Relaxed point defects in Ba5Nb4O15 (P-3m1)

Each is one defect in a periodic cell, named by the atoms that it adds and removes. Nearby atoms may have rearranged, and its site needn't be the most stable one. Unless it was free, the lattice is the bulk crystal's, which may come from another functional.

One O vacancy (Ba15Nb12O44, charge +2), loosely relaxed in r2SCAN:
71
Lattice="8.7164 5.0324 0 0 10.0648 0 0 0 11.8217" pbc="T T T"
O 1.453 2.517 0.005
O 5.797 5.05 0.023
O 1.43 7.55 0.023
O 2.929 10.074 0.027
O 4.363 12.554 0.028
O 4.373 7.599 0.077
O 7.226 12.543 0.078
Nb 2.814 1.73 1.152
Nb 0.01 6.715 1.249
Nb 5.812 6.697 1.249
O 1.478 5.863 2.245
O 7.283 5.851 2.244
O 1.473 0.863 2.282
O 2.895 3.323 2.283
O 4.408 5.901 2.336
O 0 8.33 2.336
O 4.348 10.908 2.336
Ba 0.011 3.348 2.381
O 5.974 8.36 2.399
O 7.369 10.775 2.403
Ba 5.798 3.409 2.483
Ba 2.853 8.372 2.482
Nb 5.642 10.162 3.49
Nb 2.823 5.021 3.773
Nb 8.686 5.109 3.774
O 4.254 4.136 4.6
O 7.266 4.231 4.601
O 1.309 4.269 4.582
O 2.872 6.69 4.599
O 8.578 6.796 4.58
O 4.583 9.143 4.61
O 1.452 9.346 4.599
O 5.989 11.592 4.609
Ba 2.857 1.705 5.084
Ba 5.734 6.614 5.061
Ba 0.042 6.827 5.063
Ba 0.042 3.33 6.838
Ba 2.924 8.398 6.751
Ba 5.814 13.398 6.751
O 1.426 0.85 7.217
O 2.882 3.372 7.218
O 7.264 5.842 7.246
O 1.479 5.886 7.244
O 4.351 5.861 7.232
O 0.004 8.397 7.234
O 5.856 8.393 7.163
O 4.378 10.893 7.19
O 7.282 10.858 7.16
Nb 5.832 10.053 7.995
Nb 2.907 5.035 8.061
Nb 8.715 15.093 8.061
Ba 0.01 6.714 9.333
Ba 5.812 6.698 9.334
Ba 2.915 11.736 9.311
O 0.005 1.704 9.538
O 1.431 4.176 9.537
O 4.351 9.199 9.522
O 7.268 9.223 9.5
O 5.831 11.761 9.522
O 4.377 4.166 9.557
O 2.93 6.722 9.58
O 1.485 9.222 9.557
O 7.265 14.23 9.581
Nb 8.675 8.411 10.535
Nb 2.917 8.395 10.564
Nb 5.809 13.405 10.565
Ba 2.914 5.061 11.815
O 7.268 7.562 11.813
Ba 5.817 10.061 11.766
O 8.704 10.055 11.814
Ba 8.695 15.075 11.815

One Ba vacancy (Ba14Nb12O45, charge -2), loosely relaxed in r2SCAN:
71
Lattice="8.7164 5.0324 0 0 10.0648 0 0 0 11.8217" pbc="T T T"
O 1.45 2.517 0
O 7.265 7.548 0.001
Nb 2.892 1.682 1.238
Nb 5.821 6.716 1.239
Nb 8.715 11.727 1.239
O 4.352 5.869 2.243
O 4.361 10.9 2.243
O 8.714 13.424 2.243
O 2.926 3.334 2.262
O 1.446 5.897 2.26
O 7.236 5.861 2.26
O 5.787 8.367 2.263
O 1.479 10.896 2.263
O 7.268 10.93 2.262
Ba -0.001 3.353 2.492
Ba 5.811 3.355 2.483
Ba 2.902 8.386 2.484
Nb 2.97 5.07 3.752
Nb 5.743 10.103 3.751
Nb 8.714 15.02 3.753
O -0.001 1.621 4.508
O 1.502 4.221 4.512
O 7.213 9.253 4.506
O 4.366 4.193 4.594
O 2.911 6.715 4.599
O 1.455 9.215 4.593
O 4.35 9.226 4.6
O 5.805 11.749 4.598
O 7.259 14.25 4.6
Ba 2.659 1.813 5.178
Ba -0.001 6.431 5.178
Ba 6.054 6.843 5.178
Ba 5.814 3.358 6.722
Ba 2.901 8.387 6.724
O 3.026 3.366 7.246
O 7.221 5.768 7.25
O 4.356 5.866 7.23
O 0 8.387 7.231
O 5.689 8.399 7.247
O 1.504 10.79 7.246
O 4.363 10.903 7.233
O 7.192 10.997 7.248
O 1.52 5.959 7.252
Nb 2.909 5.03 8.043
Nb 0.002 10.06 8.04
Nb 5.809 10.063 8.044
Ba 2.887 1.685 9.313
Ba 0.001 6.686 9.312
Ba 5.832 6.719 9.312
O 0.001 1.664 9.569
O 1.462 4.197 9.568
O 4.379 4.207 9.557
O 2.932 6.721 9.554
O 1.448 9.198 9.559
O 4.334 9.242 9.553
O 7.252 9.23 9.574
O 5.786 11.753 9.553
O 7.266 14.23 9.552
Nb 0.001 3.351 10.513
Nb 2.905 8.386 10.564
Nb 5.812 13.418 10.565
O 4.357 2.519 11.815
O 0 5.033 11.82
Ba 2.908 5.032 11.813
O 5.815 5.033 11.813
O 1.456 7.544 11.815
O 4.36 7.552 11.814
Ba -0.001 10.06 11.815
O 2.9 10.065 11.814
Ba 5.807 10.064 11.813
O 7.261 12.576 11.813

One Nb vacancy (Ba15Nb11O45, charge -5), loosely relaxed in r2SCAN:
71
Lattice="8.7164 5.0324 0 0 10.0648 0 0 0 11.8217" pbc="T T T"
O 5.753 4.998 0.045
O 4.3 7.524 0.048
O 1.454 7.62 0.046
O 2.959 10.036 0.042
O 4.412 12.552 0.043
O 7.258 12.646 0.048
O 1.616 2.425 0.1
O 0.004 5.233 0.091
O 7.092 7.448 0.092
Nb 5.793 6.703 1.225
Nb 2.918 11.736 1.222
Nb 8.715 11.762 1.225
O 4.267 5.822 2.303
O 4.44 10.857 2.313
O 8.712 13.523 2.306
O 2.95 3.304 2.362
O 1.428 5.94 2.364
O 7.193 5.859 2.364
O 5.759 8.337 2.362
Ba 8.715 8.389 2.386
O 1.52 10.89 2.36
O 7.282 10.973 2.36
Ba 5.808 3.356 2.463
Ba 2.904 8.391 2.464
Nb 2.929 5.051 3.76
Nb 5.782 10.082 3.761
Nb 8.713 15.07 3.761
O 0 1.68 4.57
O 1.452 4.196 4.573
O 4.368 4.228 4.632
O 2.94 6.704 4.639
O 1.429 9.203 4.631
O 7.264 9.228 4.563
O 4.349 9.261 4.644
O 5.778 11.736 4.641
O 7.287 14.235 4.641
Ba 5.788 6.698 5.05
Ba 2.923 11.731 5.048
Ba 8.715 11.771 5.049
Ba 0 3.354 6.764
Ba 5.812 3.356 6.833
Ba 2.903 8.391 6.834
O 2.944 3.374 7.111
O 7.257 5.828 7.117
O 1.488 5.898 7.117
O 5.771 8.407 7.111
O 1.456 10.864 7.11
O 7.228 10.929 7.11
O 4.422 5.909 7.304
O 0.001 8.313 7.305
O 4.294 10.943 7.314
Nb 0.001 0.036 8.025
Nb 2.876 5.015 8.028
Nb 5.843 10.047 8.028
Ba 2.715 1.789 9.365
O 1.698 4.337 9.42
O 8.714 6.426 9.421
Ba 0 6.494 9.362
Ba 5.999 6.819 9.362
O 7.021 9.366 9.419
O 4.424 4.195 9.519
O 2.944 6.766 9.523
O 1.485 9.172 9.52
O 4.296 9.228 9.523
O 5.779 11.796 9.524
O 7.236 14.198 9.522
Nb 5.812 3.355 10.559
Nb 2.906 8.389 10.559
Ba -0.001 0.154 11.743
Ba 2.774 4.958 11.742
Ba 5.945 9.988 11.74

One Nb vacancy (Ba15Nb11O45, charge -4, atomic moments summing to 0.9 μB), loosely relaxed in r2SCAN:
71
Lattice="8.7164 5.0324 0 0 10.0648 0 0 0 11.8217" pbc="T T T"
O 5.755 4.998 0.034
O 4.301 7.522 0.038
O 1.456 7.616 0.035
O 2.959 10.035 0.032
O 4.413 12.552 0.033
O 7.259 12.644 0.038
O 1.621 2.421 0.088
O 0.005 5.235 0.074
O 7.09 7.444 0.07
Nb 5.797 6.703 1.224
Nb 2.917 11.737 1.226
Nb 8.715 11.759 1.224
O 4.27 5.819 2.295
O 0.001 8.489 2.298
O 4.442 10.856 2.305
O 2.951 3.303 2.359
Ba 0 3.355 2.382
O 1.429 5.937 2.356
O 7.194 5.86 2.357
O 5.764 8.334 2.356
O 1.522 10.89 2.359
O 7.287 10.971 2.354
Ba 5.809 3.356 2.463
Ba 2.905 8.39 2.463
Nb 2.931 5.05 3.76
Nb 5.78 10.084 3.758
Nb 8.714 15.068 3.76
O -0.001 1.677 4.571
O 1.455 4.196 4.574
O 4.366 4.226 4.636
O 2.94 6.703 4.637
O 1.429 9.204 4.635
O 7.262 9.229 4.563
O 4.351 9.26 4.643
O 5.78 11.736 4.64
O 7.288 14.235 4.64
Ba 5.798 6.706 5.035
Ba 2.909 11.741 5.027
Ba 8.714 11.753 5.028
Ba 8.712 8.393 6.741
Ba 5.81 3.362 6.818
Ba 2.907 8.384 6.818
O 2.937 3.376 7.139
O 7.26 5.831 7.14
O 1.486 5.897 7.139
O 5.766 8.415 7.131
O 1.453 10.862 7.134
O 7.219 10.937 7.129
O 4.411 5.911 7.281
O 4.295 10.942 7.292
O 8.711 13.352 7.283
Nb 2.884 5.026 8.047
Nb 8.713 5.058 8.05
Nb 5.833 10.056 8.052
Ba 2.73 1.786 9.396
O 1.683 4.33 9.423
O 8.715 6.448 9.422
Ba 0.001 6.51 9.385
Ba 5.974 6.808 9.377
O 7.042 9.355 9.413
O 4.423 4.199 9.514
O 2.945 6.759 9.519
O 1.482 9.17 9.516
O 4.3 9.234 9.522
O 5.777 11.79 9.523
O 7.243 14.199 9.519
Nb 5.811 3.356 10.565
Nb 2.906 8.388 10.566
Ba 0.001 0.136 11.773
Ba 2.784 4.963 11.766
Ba 5.933 9.995 11.766

One interstitial O atom (Ba15Nb12O46, charge -2), loosely relaxed in r2SCAN:
73
Lattice="8.7164 5.0324 0 0 10.0648 0 0 0 11.8217" pbc="T T T"
Ba 2.916 4.962 0.036
O 7.249 7.53 0.004
Ba 5.803 10.064 0.023
O 8.694 10.055 0.021
O 2.846 10.024 0.131
Nb 0.019 6.719 1.25
Nb 5.841 6.683 1.262
Nb 2.74 11.56 1.519
O 0.778 1.149 1.828
O 4.336 5.808 2.248
O 0.1 8.406 2.193
O 4.626 10.977 2.176
O 2.858 3.286 2.307
O 1.464 5.875 2.299
O 5.775 8.357 2.279
O 7.1 5.888 2.395
O 7.362 10.963 2.35
Ba 2.975 8.233 2.507
Ba 8.681 8.478 2.513
Ba 5.837 13.411 2.489
O 2.445 10.601 3.166
Nb 0.22 10.107 3.685
Nb 2.94 5.002 3.775
Nb 5.756 10.092 3.76
O 7.381 14.323 4.49
O 0.145 1.657 4.621
O 4.372 4.146 4.615
O 1.478 4.245 4.648
O 3.033 6.646 4.631
O 7.223 9.2 4.567
O 1.343 8.974 4.689
O 4.394 9.225 4.656
O 5.844 11.728 4.664
Ba 5.92 6.678 5.015
Ba 8.696 11.77 5.036
Ba 3 1.754 5.254
Ba 2.923 8.382 6.749
Ba 0.014 3.365 6.758
Ba 5.886 13.447 6.773
O 4.39 5.823 7.206
O 1.503 5.915 7.213
O 7.306 5.877 7.192
O 5.803 8.382 7.241
O 7.286 10.858 7.215
O 8.687 13.415 7.245
O 2.862 3.373 7.323
O 1.477 10.858 7.265
O 4.401 10.903 7.31
Nb 2.924 5.07 8.075
Nb 5.859 10.039 8.092
Nb 8.715 15.084 8.066
Ba 5.839 6.698 9.354
Ba 2.909 11.724 9.404
Ba 8.714 11.736 9.355
O 4.358 4.205 9.55
O 7.216 4.196 9.485
O 1.389 4.26 9.52
O 2.945 6.743 9.514
O 8.706 6.746 9.506
O 5.846 11.76 9.526
O 1.475 9.218 9.559
O 7.258 9.221 9.552
O 4.34 9.251 9.596
Nb 0.049 3.339 10.618
Nb 2.922 8.362 10.611
Nb 5.753 13.381 10.61
O 1.499 2.581 11.717
Ba 8.653 15.023 11.691
O 4.401 2.541 11.789
O 5.833 5.04 11.809
O 1.47 7.473 11.77
O 4.327 7.54 11.816
O 7.288 12.569 11.812

One interstitial O atom (Ba15Nb12O46, charge -1, atomic moments summing to 0.9 μB), loosely relaxed in r2SCAN:
73
Lattice="8.7164 5.0324 0 0 10.0648 0 0 0 11.8217" pbc="T T T"
Ba 2.914 4.992 0.02
O 7.27 7.524 0.015
O 8.71 10.058 0.016
O 7.271 12.565 0.005
O 2.891 10.043 0.082
Nb 0.007 6.705 1.261
Nb 5.833 6.689 1.266
Nb 2.88 11.672 1.352
O 0.953 1.051 1.955
O 4.694 11.022 2.121
O 2.887 3.342 2.27
O 4.355 5.836 2.266
O 1.465 5.881 2.293
O 0.03 8.387 2.251
O 5.779 8.354 2.281
O 7.375 10.917 2.349
O 7.148 5.874 2.361
Ba 2.939 8.244 2.468
Ba 8.699 8.435 2.516
Ba 5.825 13.42 2.482
O 2.603 10.706 3.01
Nb 2.927 5.002 3.772
Nb 0.071 10.057 3.758
Nb 5.767 10.098 3.753
O 0.13 1.642 4.627
O 4.348 4.147 4.62
O 1.46 4.242 4.636
O 7.276 4.275 4.569
O 3.002 6.662 4.616
O 1.345 9.041 4.647
O 7.208 9.194 4.575
O 4.349 9.268 4.613
O 5.857 11.732 4.649
Ba 5.85 6.705 5.045
Ba 8.703 11.722 5.061
Ba 2.961 1.759 5.26
Ba 2.914 8.379 6.749
Ba 8.711 8.384 6.771
Ba 5.858 13.436 6.787
O 4.379 5.828 7.222
O 1.496 5.914 7.224
O 7.305 5.887 7.223
O 5.782 8.386 7.232
O 7.285 10.849 7.232
O 8.675 13.418 7.235
O 2.856 3.372 7.308
O 1.473 10.846 7.258
O 4.404 10.919 7.291
Nb 2.913 5.06 8.08
Nb 0.003 10.047 8.073
Nb 5.839 10.041 8.088
Ba 5.831 6.694 9.36
Ba 2.911 11.728 9.393
Ba 8.715 11.73 9.361
O 0.008 1.691 9.533
O 1.406 4.232 9.532
O 4.364 4.184 9.549
O 7.214 4.174 9.516
O 2.93 6.729 9.534
O 7.278 9.189 9.547
O 5.836 11.744 9.548
O 1.464 9.206 9.561
O 4.339 9.231 9.57
Nb 0.041 3.333 10.608
Nb 2.919 8.364 10.603
Nb 5.773 13.387 10.604
Ba 8.669 15.033 11.74
O 4.356 2.524 11.803
O 1.5 2.55 11.755
O 5.822 5.025 11.819
O 1.471 7.518 11.807
O 4.341 7.537 11.814
Ba 5.834 10.041 11.818

One interstitial Ba atom (Ba16Nb12O45, charge +2), loosely relaxed in r2SCAN:
73
Lattice="8.7164 5.0324 0 0 10.0648 0 0 0 11.8217" pbc="T T T"
O 1.413 2.436 0.006
O 7.301 7.464 0.003
O 2.818 10.043 0.014
Nb 3.013 1.754 1.2
Nb 0 6.589 1.196
Nb 5.701 6.778 1.2
O 3.146 3.479 2.072
O 1.432 5.627 2.094
O 4.14 6.022 2.084
O 5.595 8.493 2.087
O 7.275 10.664 2.095
O 4.564 11.036 2.087
Ba 2.907 8.393 2.493
Ba 8.715 8.4 2.497
Ba 5.82 13.418 2.499
O 6.702 6.161 2.632
O 8.714 12.802 2.622
Ba 0.015 0.021 2.677
O 2.01 1.19 2.651
Nb 2.912 5.041 3.633
Nb 5.808 10.073 3.637
O 1.512 4.144 4.499
O 4.38 4.266 4.498
O 2.84 6.693 4.508
O 7.214 9.185 4.499
O 4.345 9.289 4.505
O 5.871 11.723 4.515
O 1.443 9.24 4.748
O 7.28 14.256 4.749
O 8.699 6.693 4.761
Ba 3.027 1.758 5.026
Ba 0.001 6.57 5.007
Ba 5.699 6.785 5.016
Nb 8.714 15.088 5.616
Ba 5.749 3.32 6.764
Ba 0.004 3.432 6.756
Ba 2.974 8.354 6.752
O 1.348 0.777 7.13
O 7.367 5.804 7.135
O 0.006 8.511 7.125
O 2.912 3.37 7.199
O 1.457 5.855 7.193
O 4.343 5.872 7.185
O 5.806 8.401 7.199
O 4.374 10.903 7.195
O 7.26 10.888 7.186
Nb 2.908 5.04 8.019
Nb 5.815 10.07 8.019
Nb 0.004 0.005 8.343
Ba 2.939 1.699 9.281
Ba 0.001 6.677 9.279
Ba 5.779 6.729 9.28
O 1.442 4.101 9.488
O 4.437 4.229 9.479
O 8.715 6.686 9.468
O 2.835 6.758 9.478
O 7.273 9.137 9.488
O 1.433 9.232 9.469
O 4.277 9.266 9.484
O 5.887 11.788 9.475
O 7.281 14.261 9.459
Nb 5.783 3.342 10.583
Nb 0 3.385 10.585
Nb 2.934 8.378 10.584
Ba 8.708 15.087 11.474
O 4.332 7.556 11.646
O 4.383 12.578 11.639
Ba 2.905 5.041 11.724
O 8.711 10.016 11.67
Ba 5.811 10.071 11.729
O 5.883 5.012 11.82
O 1.41 7.601 11.818
O 7.301 12.637 11.814

One interstitial Nb atom (Ba15Nb13O45, charge +5), loosely relaxed in r2SCAN:
73
Lattice="8.7164 5.0324 0 0 10.0648 0 0 0 11.8217" pbc="T T T"
O 4.364 7.543 0
O 7.287 7.513 0
O 1.439 7.576 0.002
Ba 0.003 10.063 0
O 2.873 10.06 0.003
Ba 5.816 10.06 -0.001
Nb 0.004 6.639 1.185
Nb 5.761 6.737 1.192
Nb 2.968 11.773 1.184
O 2.889 3.312 2.262
O 1.429 5.898 2.261
O 4.404 5.873 2.263
O 7.268 5.865 2.29
O 5.831 8.344 2.263
O 0.006 8.385 2.288
O 1.456 10.901 2.289
O 4.32 10.907 2.261
O 7.291 10.939 2.263
Ba 0.001 3.395 2.505
Ba 2.949 8.361 2.502
Ba 5.774 13.396 2.504
Nb 0.012 10.059 3.203
Nb 2.904 5.028 3.772
Nb 5.811 10.065 3.772
O 1.472 4.173 4.592
O 4.363 4.214 4.587
O 8.706 6.564 4.636
O 2.881 6.699 4.588
O 4.355 9.247 4.59
O 7.248 9.213 4.586
O 1.324 9.306 4.635
O 5.832 11.733 4.592
O 7.389 14.321 4.636
Ba 5.706 6.769 5.022
Ba 8.715 11.628 5.024
Ba 3 11.796 5.024
Nb 8.693 5.039 5.911
Ba 0.005 3.468 6.799
Ba 2.998 8.332 6.791
Ba 5.709 13.354 6.8
O 1.321 0.767 7.183
O 2.887 3.361 7.231
O 4.362 5.848 7.228
O 7.38 5.793 7.186
O 1.471 5.881 7.234
O 5.835 8.392 7.229
O 0.009 8.533 7.184
O 4.354 10.876 7.235
O 7.246 10.917 7.229
Nb 2.909 5.03 8.048
Nb 5.813 10.06 8.048
Nb 0.017 10.057 8.617
Ba 0.003 6.659 9.316
Ba 5.78 6.726 9.316
Ba 2.949 11.764 9.317
O 0 1.671 9.529
O 1.459 9.223 9.538
O 7.271 14.256 9.526
O 1.431 4.153 9.557
O 4.404 4.185 9.557
O 2.892 6.746 9.558
O 4.319 9.217 9.558
O 7.293 9.19 9.558
O 5.833 11.78 9.557
Nb 0.004 3.414 10.632
Nb 2.972 8.348 10.636
Nb 5.761 13.385 10.632
O 1.439 2.481 11.819
O 0.004 5.028 11.821
Ba 2.912 5.027 11.821
O 5.853 5.029 11.819
O 4.364 12.577 11.82
O 7.287 12.609 11.818

O in place of one Ba atom (Ba14Nb12O46, charge +2), loosely relaxed in r2SCAN:
72
Lattice="8.7164 5.0324 0 0 10.0648 0 0 0 11.8217" pbc="T T T"
O 5.778 5.016 0.021
O 4.359 7.527 0.033
O 1.461 7.557 0.005
O 2.934 10.056 0.021
O 4.358 12.55 0.03
O 7.257 12.583 0.004
Nb 2.769 1.76 1.173
Nb 5.945 6.79 1.173
Nb 8.711 11.646 1.234
O 2.901 3.318 2.285
O 7.225 5.829 2.263
O 1.448 5.879 2.266
O 5.814 8.344 2.292
O 1.486 10.862 2.263
O 7.266 10.911 2.267
O 8.711 13.402 2.301
O 4.345 5.857 2.36
Ba 2.891 8.389 2.417
O 4.369 10.885 2.361
Ba 5.82 13.421 2.412
Nb 3.007 5.093 3.524
Nb 5.703 10.122 3.527
Nb 8.713 5.038 3.627
O 0.002 3.68 3.852
O 1.11 4.138 4.522
O 7.614 9.184 4.516
O 4.166 4.1 4.588
O 7.283 4.277 4.572
O 2.769 6.583 4.604
O 8.713 6.742 4.626
O 4.551 9.132 4.6
O 1.431 9.299 4.556
O 5.95 11.616 4.599
Ba 5.822 6.686 5.048
Ba 2.886 11.724 5.049
Ba 0.002 6.821 5.078
Ba 5.798 3.348 6.761
Ba 2.918 8.379 6.764
Ba 0 3.328 7
O 1.432 0.833 7.207
O 2.864 3.375 7.182
O 1.46 5.854 7.213
O 4.352 5.855 7.178
O 7.284 5.868 7.219
O 5.849 8.407 7.185
O 4.366 10.893 7.181
O 7.259 10.879 7.202
O 8.714 13.439 7.209
Nb 2.917 5.037 8.031
Nb 5.799 10.074 8.032
Nb 0.002 10.058 8.058
Ba 0 6.737 9.334
Ba 5.791 6.695 9.324
Ba 2.925 11.73 9.322
O 0.002 1.719 9.536
O 1.429 4.176 9.521
O 4.359 4.164 9.528
O 7.237 4.191 9.538
O 2.909 6.728 9.528
O 1.478 9.226 9.54
O 4.354 9.201 9.525
O 7.286 9.208 9.523
O 5.811 11.758 9.524
Nb 0 3.389 10.553
Nb 5.812 3.355 10.574
Nb 2.904 8.385 10.575
O 1.485 2.494 11.769
O 0.002 5.076 11.757
Ba 2.923 5.056 11.776
O 7.233 7.521 11.767
Ba 5.791 10.087 11.775
Ba 8.713 15.063 11.789

O in place of one Ba atom (Ba14Nb12O46, charge -2), loosely relaxed in r2SCAN:
72
Lattice="8.7164 5.0324 0 0 10.0648 0 0 0 11.8217" pbc="T T T"
O 1.486 2.545 0.005
O 0.044 5.025 0.012
Ba 2.876 5.037 0.003
O 1.498 7.486 0.017
O 2.984 10.02 0.022
O 7.229 7.675 0.064
O 5.643 4.918 0.275
Nb 2.889 1.672 1.218
Nb 8.711 11.791 1.214
Nb 5.844 6.817 1.314
O 1.522 0.887 2.34
O 2.939 3.356 2.267
O 1.435 5.878 2.305
O 4.369 5.936 2.3
O 5.752 8.427 2.325
O 4.367 10.946 2.304
O 7.292 10.898 2.303
O 8.705 13.365 2.331
O 7.21 5.98 2.384
Ba 0.038 3.375 2.46
Ba 2.87 8.418 2.455
Ba 5.836 13.418 2.499
Nb 0.013 0.026 3.734
Nb 2.912 5.052 3.744
Nb 5.813 10.101 3.778
O 0.029 1.672 4.617
O 1.496 4.189 4.612
O 4.364 4.226 4.582
O 7.3 4.219 4.603
O 2.903 6.707 4.61
O 7.254 9.227 4.59
O 1.46 9.261 4.572
O 4.371 9.257 4.614
O 5.83 11.75 4.64
Ba 0.022 6.716 5.028
Ba 2.903 1.687 5.07
Ba 5.827 6.707 5.065
Ba 0.012 3.331 6.791
Ba 2.933 8.397 6.77
Ba 5.82 13.42 6.774
O 0.205 8.404 7.101
O 1.431 0.875 7.245
O 1.461 5.79 7.217
O 7.29 5.818 7.197
O 4.338 5.888 7.232
O 5.887 8.402 7.214
O 4.363 10.847 7.229
O 7.249 10.937 7.215
O 3.001 3.356 7.27
Nb 0.008 10 8.045
Nb 2.914 5.033 8.096
Nb 5.834 10.068 8.071
O 7.226 13.899 9.142
Ba 5.806 6.739 9.329
Ba 0.034 6.676 9.353
Ba 2.886 11.716 9.379
O 1.454 4.142 9.544
O 2.898 6.706 9.548
O 8.671 6.739 9.506
O 1.506 9.193 9.49
O 4.349 9.167 9.527
O 7.305 9.229 9.543
O 5.771 11.693 9.535
O 4.427 4.228 9.599
Nb 5.886 13.39 10.541
Nb 8.714 8.304 10.604
Nb 2.86 8.416 10.601
O 6.8 5.019 11.172
O 4.397 7.517 11.814
Ba 5.815 10.078 11.812
O 4.35 12.518 11.778
O 7.232 12.452 11.808

O in place of one Ba atom (Ba14Nb12O46, charge -4), loosely relaxed in r2SCAN:
72
Lattice="8.7164 5.0324 0 0 10.0648 0 0 0 11.8217" pbc="T T T"
O 2.918 10.019 0.052
Nb 5.84 6.655 1.18
Nb 8.695 11.793 1.166
Nb 2.578 11.517 1.41
O 0.674 1.058 1.641
O 4.298 5.795 2.192
O 0.044 8.341 2.21
O 5.715 8.356 2.223
O 4.543 10.96 2.16
O 2.768 3.233 2.257
O 1.426 5.847 2.253
O 7.321 10.936 2.277
O 7.03 5.938 2.422
Ba 2.934 8.22 2.431
Ba 8.628 8.457 2.43
Ba 5.792 13.403 2.408
O 2.314 10.573 3.082
Nb 0.167 10.104 3.564
Nb 2.879 4.993 3.692
Nb 5.708 10.086 3.677
O 7.332 4.25 4.435
O 0.112 1.648 4.531
O 4.315 4.124 4.536
O 7.174 9.181 4.505
O 1.433 4.236 4.601
O 2.992 6.631 4.571
O 1.279 8.977 4.627
O 4.339 9.235 4.596
O 5.817 11.718 4.605
Ba 5.886 6.662 4.944
Ba 8.645 11.782 4.958
Ba 2.95 1.734 5.162
Ba 5.846 3.38 6.73
Ba 2.87 8.38 6.701
Ba 8.696 8.386 6.722
O 4.35 5.83 7.164
O 1.472 5.912 7.166
O 7.276 5.865 7.158
O 5.784 8.384 7.191
O 1.434 10.863 7.224
O 7.245 10.869 7.168
O 8.656 13.423 7.214
O 2.848 3.371 7.263
O 4.36 10.89 7.257
Nb 8.685 5.019 8.072
Nb 2.887 5.062 8.051
Nb 5.826 10.039 8.063
Ba 5.81 6.697 9.346
Ba 8.685 11.74 9.346
Ba 2.878 1.667 9.385
O 7.181 4.197 9.422
O 8.674 6.801 9.404
O 4.347 4.21 9.492
O 1.363 4.261 9.468
O 2.915 6.742 9.466
O 1.474 9.197 9.474
O 4.314 9.232 9.538
O 7.227 9.243 9.497
O 5.807 11.781 9.464
Nb 0.006 3.291 10.597
Nb 5.791 3.353 10.58
Nb 2.845 8.393 10.584
O 1.498 2.621 11.664
O 4.395 2.566 11.729
O 1.484 7.42 11.744
Ba 2.89 4.966 11.797
O 5.772 5.055 11.765
O 4.311 7.533 11.765
O 7.2 7.604 11.78
Ba 5.76 10.077 11.799
O 8.678 10.054 11.784
O 7.244 12.519 11.759

O in place of one Ba atom (Ba14Nb12O46, charge +1, atomic moments summing to 0.9 μB), loosely relaxed in r2SCAN:
72
Lattice="8.7164 5.0324 0 0 10.0648 0 0 0 11.8217" pbc="T T T"
O 5.778 5 0.02
O 4.361 7.514 0.035
O 2.937 10.033 0.019
O 4.356 12.542 0.032
Nb 2.761 1.749 1.194
Nb 5.952 6.782 1.195
Nb 8.713 11.679 1.258
O 1.472 5.849 2.243
O 7.243 10.884 2.249
O 2.9 3.317 2.292
O 7.233 5.82 2.27
O 5.815 8.345 2.297
O 1.483 10.853 2.269
O 8.715 13.322 2.285
Ba 5.84 3.372 2.439
O 4.361 5.855 2.363
Ba 2.87 8.404 2.438
O 4.353 10.884 2.36
Nb 3.012 5.113 3.527
Nb 5.7 10.146 3.53
Nb 8.714 5.136 3.747
O 8.714 9.019 3.749
O 1.109 4.216 4.518
O 7.6 9.252 4.517
O 4.149 4.102 4.592
O 7.266 4.244 4.567
O 2.788 6.603 4.599
O 4.565 9.136 4.602
O 1.451 9.275 4.558
O 5.921 11.637 4.599
O 0.002 1.665 4.714
Ba 2.866 1.662 5.057
Ba 5.847 6.696 5.055
Ba 8.714 11.904 5.075
Ba 5.796 3.354 6.748
Ba 2.921 8.385 6.751
Ba 0 3.307 6.968
O 2.861 3.368 7.17
O 1.459 5.857 7.193
O 4.354 5.852 7.16
O 7.272 5.854 7.235
O 5.852 8.401 7.17
O 1.444 10.882 7.225
O 4.363 10.888 7.17
O 7.258 10.885 7.184
O 8.713 13.433 7.229
Nb 2.914 5.038 8.017
Nb 5.805 10.07 8.018
Nb 0.002 10.063 8.078
Ba 0.002 6.719 9.333
Ba 5.793 6.697 9.321
Ba 2.922 11.727 9.322
O 0.002 1.689 9.544
O 1.432 4.155 9.5
O 4.364 4.155 9.512
O 2.917 6.714 9.512
O 1.481 9.209 9.545
O 4.353 9.187 9.511
O 7.285 9.188 9.502
O 5.804 11.746 9.511
O 7.235 14.238 9.544
Nb 0.001 3.4 10.567
Nb 2.911 8.376 10.585
Nb 5.806 13.409 10.586
O -0.001 5.023 11.742
O 1.489 2.473 11.765
Ba 2.923 5.051 11.77
O 1.461 7.519 11.807
O 7.227 7.502 11.764
Ba 5.792 10.083 11.77
O 7.256 12.55 11.81
Ba 8.715 15.045 11.814
